Relaxed surfaces of TiPdAu2O6 (C2/m)

Miller indices refer to the conventional cell with roughly a = 10.5 Å, b = 6.1 Å, c = 4.4 Å, beta = 90.5°. A slab's termination, or an adsorbate's site, needn't be the most stable one. Unless it was free, the lattice is the bulk crystal's, which may come from another functional.

A (001) slab (6 Au, 18 O, 3 Pd and 3 Ti atoms), relaxed in r2SCAN+rVV10:
30
Lattice="6.1264 0 0 -3.0632 5.3625 0 0 0 25.0804" pbc="T T F"
O 3.063 3.504 7.517
O 1.5 0.815 7.56
O 4.626 0.815 7.56
Ti 3.063 5.284 8.433
Au 1.532 2.607 8.485
Au 4.594 2.607 8.485
Pd 0 5.285 8.493
O 0 1.733 9.447
O -1.548 4.384 9.411
O 1.548 4.384 9.411
O 1.509 0.718 11.617
O 4.617 0.718 11.617
O 3.063 3.382 11.577
Au 1.532 2.501 12.54
Au 4.595 2.501 12.54
Pd 0 5.183 12.54
Ti 3.063 5.183 12.54
O 0 1.62 13.504
O -1.554 4.284 13.464
O 1.554 4.284 13.464
O 3.063 3.269 15.634
O 1.515 0.619 15.669
O 4.611 0.619 15.669
Au 1.531 2.395 16.595
Au 4.596 2.395 16.595
Pd 0 5.08 16.588
Ti 3.063 5.081 16.648
O -1.563 4.188 17.52
O 1.563 4.188 17.52
O 0 1.499 17.563

A (001) slab (10 Au, 30 O, 5 Pd and 5 Ti atoms), relaxed in r2SCAN+rVV10 with the first 16 atoms held:
50
Lattice="6.1264 0 0 -3.0632 5.3625 0 0 0 33.4843" pbc="T T F"
O 0 1.605 13.528
O -1.554 4.293 13.487
O 1.554 4.293 13.487
O 1.509 0.619 15.795
O 4.618 0.619 15.795
O 3.063 3.308 15.754
Au 1.532 2.411 16.742
Au 4.595 2.411 16.742
Pd 0 5.093 16.742
Ti 3.063 5.093 16.742
O 0 1.515 17.73
O -1.554 4.203 17.689
O 1.554 4.203 17.689
O 1.509 0.529 19.997
O 4.618 0.529 19.997
O 3.063 3.218 19.956
O 3.063 3.505 7.547
O 1.501 0.816 7.593
O 4.626 0.816 7.593
Au 1.532 2.609 8.517
Au 4.594 2.609 8.517
Pd 0 5.287 8.527
Ti 3.063 5.283 8.464
O -1.549 4.385 9.444
O 1.549 4.385 9.444
O 0 1.735 9.477
O 1.511 0.724 11.64
O 4.615 0.724 11.64
O 3.063 3.378 11.607
Au 1.531 2.501 12.571
Au 4.595 2.501 12.571
Pd 0 5.188 12.563
Ti 3.063 5.182 12.571
Au 1.532 2.321 20.913
Au 4.594 2.321 20.913
Pd 0 4.997 20.921
Ti 3.063 5.004 20.914
O -1.552 4.099 21.844
O 1.552 4.099 21.844
O 0 1.445 21.878
O 1.515 0.438 24.04
O 4.612 0.438 24.04
O 3.063 3.087 24.007
Au 1.531 2.214 24.968
Au 4.595 2.214 24.968
Pd 0 4.898 24.958
Ti 3.063 4.902 25.021
O 0 1.317 25.937
O -1.562 4.006 25.892
O 1.562 4.006 25.892
